Relaxed crystal structures

ZnAlON (Pmc21), relaxed in r2SCAN:
{"group": "Pmc2_1", "cell": {"a": 3.161, "b": 5.446, "c": 5.157}, "sites": [["Zn", "2a", 0, 0.1806, 0], ["Al", "2b", 0.5, 0.3437, 0.4848], ["O", "2a", 0, 0.1888, 0.5871], ["N", "2b", 0.5, 0.347, 0.1282]]}

CdAlON (Pmc21), relaxed in r2SCAN:
{"group": "Pmc2_1", "cell": {"a": 3.213, "b": 5.868, "c": 5.501}, "sites": [["Cd", "2a", 0, 0.1817, 0], ["Al", "2b", 0.5, 0.3509, 0.4912], ["O", "2a", 0, 0.2002, 0.5743], ["N", "2b", 0.5, 0.3804, 0.1604]]}

ZnInON (Pmc21), relaxed in r2SCAN:
{"group": "Pmc2_1", "cell": {"a": 3.453, "b": 5.809, "c": 5.452}, "sites": [["Zn", "2a", 0, 0.1772, 0], ["In", "2b", 0.5, 0.332, 0.4862], ["O", "2a", 0, 0.1568, 0.619], ["N", "2b", 0.5, 0.3168, 0.0973]]}

CdGaON (Pmc21), relaxed in r2SCAN:
{"group": "Pmc2_1", "cell": {"a": 3.311, "b": 5.975, "c": 5.533}, "sites": [["Cd", "2a", 0, 0.1717, 0], ["Ga", "2b", 0.5, 0.3585, 0.4888], ["O", "2a", 0, 0.1971, 0.5842], ["N", "2b", 0.5, 0.3648, 0.15]]}

CdAlON (Pmc21), relaxed in r2SCAN:
{"group": "Pmc2_1", "cell": {"a": 3.216, "b": 6.007, "c": 5.278}, "sites": [["Cd", "2a", 0, 0.1554, 0], ["Al", "2b", 0.5, 0.3429, 0.4969], ["O", "2b", 0.5, 0.3903, 0.8371], ["N", "2a", 0, 0.2039, 0.4179]]}
